Relaxed surfaces of CaMnO3 (Pnma)

Miller indices refer to the conventional cell with roughly a = 5.4 Å, b = 7.6 Å, c = 5.3 Å. A slab's termination, or an adsorbate's site, needn't be the most stable one. Unless it was free, the lattice is the bulk crystal's, which may come from another functional.

A (101) slab with Mn2 beyond the crystal's formula (Ca14Mn16O42), relaxed in r2SCAN:
72
Lattice="7.4198 0 0 0 7.4305 0 0 0 29.6565" pbc="T T F"
Ca 1.855 1.981 7.52
O 1.855 7.324 8.184
O 1.855 3.798 8.735
O 0.039 1.818 8.803
O 3.672 1.818 8.802
Mn 0.009 3.769 9.181
Mn 3.701 3.769 9.181
Mn 0.345 0.007 9.283
Mn 3.366 0.007 9.283
O 5.565 3.765 9.37
O 0.019 5.649 9.467
O 3.692 5.649 9.468
Ca 5.565 2.003 10.919
O 3.961 0.316 11.046
O 7.168 0.315 11.046
Ca 5.565 5.623 10.951
O 0.274 3.424 11.182
O 3.437 3.423 11.182
Ca 1.855 5.26 11.2
Ca 1.855 1.814 11.462
O 1.855 7.174 12.553
O 3.972 5.54 12.655
O 7.158 5.54 12.655
O 5.565 3.4 12.762
Mn 0.001 7.383 12.941
Mn 3.709 7.383 12.941
Mn 3.711 3.682 12.983
Mn 7.419 3.682 12.983
O 5.565 0.176 13.215
O 1.855 3.967 13.225
O 0.266 1.819 13.276
O 3.444 1.819 13.277
Ca 5.565 5.649 14.626
Ca 5.565 1.958 14.684
O 0.273 7.087 14.774
O 3.438 7.087 14.774
O 3.982 3.96 14.882
O 7.147 3.959 14.882
Ca 1.855 1.658 14.972
Ca 1.855 5.398 15.03
O 3.976 1.797 16.38
O 7.154 1.797 16.38
O 1.855 3.44 16.441
O 5.565 7.08 16.432
Mn 3.711 3.664 16.716
Mn 7.419 3.664 16.716
Mn 0.001 7.365 16.674
Mn 3.709 7.365 16.674
O 1.855 0.216 16.894
O 0.262 5.507 17.001
O 3.448 5.507 17.001
O 5.565 3.873 17.104
Ca 5.565 1.802 18.195
O 3.983 0.193 18.474
O 7.146 0.192 18.474
Ca 5.565 5.787 18.456
O 0.252 3.301 18.61
O 3.458 3.301 18.61
Ca 1.855 1.614 18.738
Ca 1.855 5.424 18.706
O 3.728 5.398 20.189
O 7.401 5.398 20.189
O 1.855 7.282 20.286
Mn 4.054 3.609 20.374
Mn 7.075 3.609 20.373
Mn 3.719 7.277 20.476
Mn 7.411 7.278 20.476
O 3.748 1.798 20.854
O 7.381 1.798 20.853
O 5.565 7.249 20.921
O 5.564 3.722 21.472
Ca 5.565 1.636 22.137

A (101) slab with Mn4 beyond the crystal's formula (Ca12Mn16O36), relaxed in r2SCAN:
64
Lattice="7.4198 0 0 0 7.4305 0 0 0 26.588" pbc="T T F"
Mn 3.75 7.232 7.545
Mn 7.38 7.231 7.545
Mn 3.711 3.524 7.731
O 5.565 3.51 7.688
Mn 7.419 3.524 7.731
O 0.277 5.356 7.696
O 3.433 5.356 7.696
O 0.264 1.671 7.766
O 3.446 1.671 7.766
O 5.565 7.241 8.284
Ca 5.565 1.801 9.367
Ca 5.565 5.25 9.356
Ca 1.855 1.827 9.634
O 0.353 3.511 9.583
O 3.358 3.511 9.583
Ca 1.855 5.303 9.608
O 1.855 7.265 10.741
O 3.969 5.588 11.034
O 7.161 5.587 11.035
O 5.565 3.409 11.072
O 5.565 0.276 11.449
Mn 0.018 3.709 11.431
Mn 3.692 3.709 11.431
Mn 0.045 7.404 11.415
Mn 3.666 7.404 11.414
O 0.289 1.843 11.63
O 3.421 1.842 11.63
O 1.855 4.046 11.737
Ca 5.565 5.692 12.959
Ca 5.565 1.962 13.118
O 4.041 3.958 13.218
O 7.089 3.958 13.218
O 0.331 7.089 13.37
O 3.379 7.089 13.37
Ca 1.855 1.655 13.47
Ca 1.855 5.355 13.629
O 5.565 7.001 14.851
O 3.999 1.774 14.958
O 7.131 1.774 14.958
O 1.855 3.341 15.139
Mn 3.754 3.643 15.174
Mn 7.375 3.643 15.173
Mn 3.728 7.337 15.157
Mn 7.401 7.337 15.157
O 1.855 0.207 15.516
O 0.259 5.46 15.553
O 3.45 5.459 15.554
O 5.565 3.782 15.847
O 4.062 0.105 17.005
O 7.067 0.106 17.005
Ca 5.565 1.79 16.954
Ca 5.565 5.744 16.98
Ca 1.854 1.816 17.221
Ca 1.855 5.797 17.232
O 1.855 3.806 18.304
O 3.974 1.945 18.822
O 7.155 1.946 18.822
Mn 0.001 0.092 18.857
O 1.855 0.106 18.9
Mn 3.708 0.092 18.857
O 3.986 5.691 18.892
O 7.143 5.691 18.892
Mn 0.04 3.816 19.043
Mn 3.669 3.815 19.043

A (101) slab with Ca4O8 beyond the crystal's formula (Ca16Mn12O44), relaxed in r2SCAN:
72
Lattice="7.4198 0 0 0 7.4305 0 0 0 29.3235" pbc="T T F"
O 4.43 3.945 8.113
O 0.246 6.756 8.105
Ca 5.492 2.032 8.989
O 3.418 3.446 9.032
Ca 5.606 5.806 8.954
O 3.942 0.233 9.054
O 7.179 0.32 9.051
O 0.216 3.438 9.087
Ca 1.803 5.336 9.187
Ca 1.814 1.67 9.29
O 3.992 5.531 10.603
O 7.149 5.553 10.634
O 1.844 7.158 10.596
O 5.551 3.376 10.761
Mn 0.01 3.663 10.888
Mn 3.728 7.408 10.865
Mn 3.715 3.705 10.968
Mn 0.014 7.379 10.973
O 1.864 3.994 11.101
O 5.575 0.202 11.19
O 0.288 1.811 11.187
O 3.411 1.837 11.158
Ca 5.566 5.64 12.636
Ca 5.575 1.972 12.704
O 7.177 3.945 12.813
O 3.956 3.96 12.809
O 0.266 7.099 12.804
O 3.455 7.11 12.795
Ca 1.872 1.639 12.926
Ca 1.858 5.406 12.976
O 3.968 1.801 14.369
O 7.163 1.791 14.372
O 1.861 3.447 14.372
O 5.568 7.081 14.442
Mn 0 3.656 14.662
Mn 3.71 3.656 14.662
Mn 0 7.371 14.662
Mn 3.71 7.371 14.662
O 1.851 0.231 14.881
O 5.559 3.864 14.952
O 0.257 5.52 14.951
O 3.451 5.511 14.955
Ca 5.562 1.906 16.348
Ca 5.548 5.672 16.397
O 3.965 0.202 16.528
O 7.154 0.213 16.52
O 0.243 3.367 16.51
O 3.464 3.352 16.514
Ca 1.845 5.339 16.62
Ca 1.854 1.672 16.687
O 7.131 5.5 18.136
O 1.845 7.11 18.134
O 5.556 3.317 18.223
O 4.009 5.475 18.165
Mn 3.705 3.607 18.355
Mn 7.41 3.648 18.435
Mn 7.406 7.363 18.35
Mn 3.692 7.334 18.458
O 1.869 3.936 18.562
O 5.576 0.154 18.728
O 0.271 1.759 18.69
O 3.428 1.781 18.72
Ca 5.606 5.642 20.033
Ca 5.617 1.975 20.137
O 7.203 3.874 20.237
O 4.002 3.866 20.292
Ca 1.928 5.28 20.334
O 0.241 6.992 20.273
O 3.478 7.079 20.269
Ca 1.814 1.506 20.369
O 7.174 0.556 21.218
O 2.99 3.367 21.211

A (101) slab with Ca4O4 beyond the crystal's formula (Ca16Mn12O40), relaxed in r2SCAN:
68
Lattice="7.4198 0 0 0 7.4305 0 0 0 26.4904" pbc="T T F"
O 3.908 0.091 7.612
O 7.222 0.091 7.612
O 0.193 3.536 7.628
O 3.517 3.536 7.628
Ca 5.565 5.642 7.747
Ca 5.565 1.736 7.806
Ca 1.855 1.77 7.901
Ca 1.855 5.321 7.874
O 1.855 7.155 9.21
O 5.565 3.396 9.312
O 3.971 5.524 9.295
O 7.159 5.524 9.295
Mn 0.002 3.659 9.481
Mn 3.708 3.659 9.481
Mn 0.01 7.374 9.468
Mn 3.7 7.374 9.468
O 5.565 0.206 9.719
O 0.275 1.809 9.693
O 3.435 1.809 9.693
O 1.855 3.957 9.705
Ca 5.565 1.953 11.315
Ca 5.565 5.607 11.276
O 3.963 3.891 11.39
O 7.167 3.891 11.39
O 0.247 7.143 11.378
O 3.463 7.143 11.378
Ca 1.855 1.645 11.485
Ca 1.855 5.419 11.551
O 3.978 1.796 12.995
O 7.152 1.796 12.995
O 1.855 3.432 12.954
O 5.565 7.078 13.04
Mn 0 3.656 13.245
Mn 3.71 3.656 13.245
Mn 0 7.371 13.245
Mn 3.71 7.371 13.245
O 1.855 0.234 13.451
O 5.565 3.88 13.536
O 0.268 5.516 13.495
O 3.442 5.516 13.495
Ca 5.565 1.892 14.939
Ca 5.565 5.667 15.005
O 3.956 0.169 15.112
O 7.173 0.169 15.112
O 0.253 3.42 15.101
O 3.457 3.42 15.101
Ca 1.855 1.705 15.214
Ca 1.855 5.359 15.175
O 5.565 3.355 16.785
O 3.985 5.503 16.798
O 7.145 5.503 16.797
O 1.855 7.105 16.772
Mn 3.712 3.653 17.01
Mn 7.418 3.653 17.01
Mn 3.719 7.368 17.022
Mn 7.41 7.369 17.022
O 0.261 1.788 17.196
O 3.449 1.788 17.196
O 1.855 3.916 17.179
O 5.565 0.156 17.28
Ca 5.565 1.991 18.617
Ca 5.565 5.542 18.59
Ca 1.855 1.669 18.744
Ca 1.855 5.575 18.684
O 3.903 3.776 18.863
O 7.227 3.776 18.863
O 0.198 7.221 18.878
O 3.512 7.221 18.878

A (101) slab with Ca4O10 beyond the crystal's formula (Ca12Mn8O34), relaxed in r2SCAN:
54
Lattice="7.4198 0 0 0 7.4305 0 0 0 25.743" pbc="T T F"
O 1.461 7.118 7.736
O 0.115 6.849 8.028
O 4.354 4.004 8.174
Ca 5.47 2.097 8.992
O 7.083 0.353 9.096
O 0.23 3.436 9.133
O 3.407 3.408 9.111
Ca 5.525 5.787 9.093
O 4 0.255 9.165
Ca 1.843 1.585 9.232
Ca 1.879 5.341 9.208
O 3.957 5.527 10.681
O 7.17 5.549 10.663
O 1.848 7.16 10.675
O 5.555 3.39 10.802
Mn 0.03 3.651 10.912
Mn 3.735 7.425 10.94
Mn 3.709 3.692 11.059
Mn 0.024 7.366 11.065
O 0.279 1.807 11.242
O 1.858 3.983 11.19
O 5.579 0.162 11.306
O 3.428 1.83 11.26
Ca 5.558 5.639 12.715
Ca 5.571 1.978 12.763
O 3.963 3.947 12.871
O 7.156 3.948 12.889
O 0.264 7.098 12.854
O 3.457 7.099 12.872
Ca 1.849 1.638 12.98
Ca 1.862 5.408 13.028
O 1.841 3.454 14.437
O 3.991 1.786 14.483
O 7.141 1.81 14.501
O 5.562 7.064 14.553
Mn 7.395 3.681 14.678
Mn 3.71 7.354 14.684
Mn 3.685 3.622 14.803
Mn 7.39 7.396 14.831
O 1.865 0.226 14.941
O 5.572 3.887 15.068
O 0.25 5.497 15.08
O 3.462 5.52 15.062
Ca 5.576 2.032 16.511
Ca 5.541 5.705 16.535
O 4.013 0.209 16.632
O 7.19 0.18 16.61
O 0.337 3.264 16.647
O 3.42 3.362 16.578
Ca 1.895 5.26 16.65
Ca 1.95 1.519 16.751
O 3.066 7.043 17.569
O 7.305 4.198 17.715
O 5.958 3.929 18.007

A (101) slab with Ca4O2 beyond the crystal's formula (Ca16Mn12O38), relaxed in r2SCAN:
66
Lattice="7.4198 0 0 0 7.4305 0 0 0 26.4904" pbc="T T F"
O 7.283 0.107 7.618
O 0.168 3.559 7.607
O 3.574 3.93 7.619
O 3.915 7.157 7.642
Ca 5.467 5.398 7.685
Ca 1.758 5.397 7.751
Ca 5.503 1.607 7.916
Ca 1.742 1.768 7.942
O 5.549 3.468 9.292
O 7.052 5.52 9.284
O 1.83 7.05 9.291
O 3.418 1.798 9.539
Mn 3.668 3.716 9.488
Mn 7.41 3.699 9.466
Mn 3.681 7.298 9.501
Mn 7.413 7.327 9.475
O 5.556 0.127 9.738
O 0.239 1.81 9.694
O 1.826 4.056 9.655
Ca 5.584 1.97 11.27
Ca 1.879 1.638 11.432
O 7.182 3.892 11.39
O 3.934 3.981 11.385
Ca 5.632 5.611 11.387
O 3.512 7.046 11.393
O 0.208 7.122 11.389
Ca 1.834 5.421 11.58
O 3.973 1.799 12.898
O 7.148 1.798 12.985
O 1.855 3.409 12.966
O 5.565 7.081 13.111
Mn 0 3.656 13.245
Mn 3.71 3.656 13.245
Mn 0 7.371 13.245
Mn 3.71 7.371 13.245
O 1.855 0.23 13.379
O 5.564 3.903 13.525
O 0.272 5.514 13.506
O 3.447 5.513 13.593
Ca 5.585 1.891 14.91
O 7.212 0.19 15.102
O 3.908 0.266 15.097
Ca 1.788 1.701 15.103
O 3.486 3.331 15.105
O 0.238 3.419 15.1
Ca 5.541 5.674 15.058
Ca 1.836 5.342 15.221
O 5.594 3.256 16.836
O 7.181 5.502 16.797
O 1.864 7.185 16.753
Mn 3.739 0.014 16.989
Mn 0.01 3.612 17.025
Mn 3.751 3.596 17.003
O 4.002 5.514 16.951
Mn 0.007 7.416 17.015
O 5.59 0.262 17.2
O 0.368 1.792 17.206
O 1.871 3.844 17.198
Ca 5.677 5.544 18.549
Ca 1.917 5.705 18.575
Ca 5.661 1.915 18.739
O 3.505 0.155 18.848
Ca 1.952 1.914 18.806
O 3.846 3.382 18.871
O 7.252 3.753 18.883
O 0.137 7.205 18.872

A (101) slab with Ca4O2 beyond the crystal's formula (Ca16Mn12O38, net moment 0.1 μB), relaxed in r2SCAN:
66
Lattice="7.4198 0 0 0 7.4305 0 0 0 26.4904" pbc="T T F"
O 7.046 0.007 7.526
O 3.63 3.419 7.546
O 0.083 3.583 7.557
Ca 5.773 5.302 7.718
Ca 5.736 1.867 7.883
Ca 1.801 5.304 7.865
Ca 1.796 1.986 7.97
O 1.896 7.293 8.889
O 3.925 5.591 8.984
O 7.252 5.522 9.314
O 5.595 3.498 9.367
Mn 7.418 7.383 9.401
Mn 3.729 3.688 9.452
Mn 3.686 7.384 9.52
O 0.217 1.842 9.637
Mn 0.014 3.693 9.552
O 1.856 3.924 9.621
O 5.555 0.207 9.684
O 3.479 1.826 9.67
Ca 5.578 1.944 11.309
Ca 5.588 5.624 11.264
O 0.31 7.17 11.338
O 7.208 3.9 11.379
O 3.918 3.997 11.357
O 3.402 7.065 11.427
Ca 1.86 1.63 11.511
Ca 1.844 5.38 11.594
O 3.958 1.809 12.906
O 7.153 1.789 13
O 1.861 3.422 12.997
O 5.575 7.084 12.99
Mn 0 3.656 13.245
Mn 3.71 3.656 13.245
Mn 0 7.371 13.245
Mn 3.71 7.371 13.245
O 1.845 0.228 13.5
O 5.558 3.89 13.494
O 0.266 5.523 13.491
O 3.462 5.503 13.585
Ca 5.576 1.932 14.896
Ca 5.559 5.681 14.98
O 4.017 0.247 15.063
O 3.502 3.315 15.133
O 0.212 3.412 15.111
O 7.11 0.142 15.152
Ca 1.831 1.688 15.226
Ca 1.842 5.368 15.181
O 3.941 5.485 16.82
O 1.865 7.105 16.806
O 5.563 3.387 16.869
Mn 7.406 3.619 16.938
O 7.203 5.47 16.853
Mn 3.691 3.623 17.038
Mn 3.734 7.358 16.97
O 1.825 3.814 17.123
Mn 0.001 7.36 17.09
O 0.167 1.79 17.176
O 3.495 1.721 17.506
O 5.524 0.019 17.602
Ca 5.624 5.326 18.521
Ca 5.619 2.008 18.626
Ca 1.683 5.444 18.608
Ca 1.647 2.01 18.772
O 7.337 3.729 18.934
O 3.79 3.893 18.944
O 0.373 7.305 18.964
